Relaxed structures from a DFT study of the aqueous cleavage of the B-F bond of [B(OH)F2-F]⁻ by water; 3 further explicit waters

They can include metastable forms and fragments. Learned potentials proposed many of the starting structures.

The reactants' complex (1 B, 3 F, 9 H and 5 O atoms, charge -1, singlet), relaxed in B3LYP-D4 in a continuum of water:
18
pbc="F F F"
O -1.437 0.298 -0.837
B -0.765 0.297 -2.102
F -1.222 -0.797 -2.877
F -0.98 1.502 -2.83
F 0.667 0.154 -1.958
O 1.895 0.897 0.456
O -0.427 2.318 0.816
O 1.287 -1.3 2.014
O -1.058 -1.873 0.734
H -1.154 1.047 -0.266
H 1.58 0.616 -0.424
H 1.746 0.104 1.028
H -0.736 2.225 1.73
H 0.46 1.878 0.799
H 0.451 -1.575 1.555
H 1.901 -2.038 1.885
H -1.003 -2.648 0.155
H -1.205 -1.103 0.121

The products' complex (1 B, 3 F, 9 H and 5 O atoms, charge -1, singlet), relaxed in B3LYP-D4 in a continuum of water:
18
pbc="F F F"
O -0.542 -1.77 0.118
B 0.859 -1.784 0.485
F 1.03 -2.067 1.876
F 1.579 -2.772 -0.249
F 1.261 0.338 -2.015
O 1.471 -0.476 0.187
O 0.336 1.476 1.676
O -1.076 1.691 -2.1
O -1.887 0.62 0.353
H -0.987 -2.598 0.348
H 1.358 -0.055 -0.996
H 1.125 0.239 0.786
H 0.275 1.263 2.619
H -0.556 1.253 1.3
H -0.874 2.637 -2.032
H -0.198 1.245 -2.117
H -1.688 1.04 -0.516
H -1.485 -0.279 0.277

An intermediate (1 B, 3 F, 9 H and 5 O atoms, charge -1, singlet), relaxed in B3LYP-D4 in a continuum of water:
18
pbc="F F F"
O 0.003 -0.254 1.805
B -0.955 0.596 2.149
F -0.945 1.907 1.847
F -2.022 0.184 2.856
F 1.775 0.547 0.311
O -1.989 0.294 -1.201
O 1.761 -1.439 -1.398
O 0.273 1.968 -1.305
O -0.719 -2.117 -0.344
H 0.764 0.116 1.204
H -1.22 0.906 -1.246
H -1.595 -0.567 -0.945
H 2.477 -2.055 -1.182
H 1.855 -0.691 -0.749
H 0.878 1.487 -0.681
H 0.09 2.816 -0.874
H 0.156 -1.985 -0.781
H -0.587 -1.714 0.534
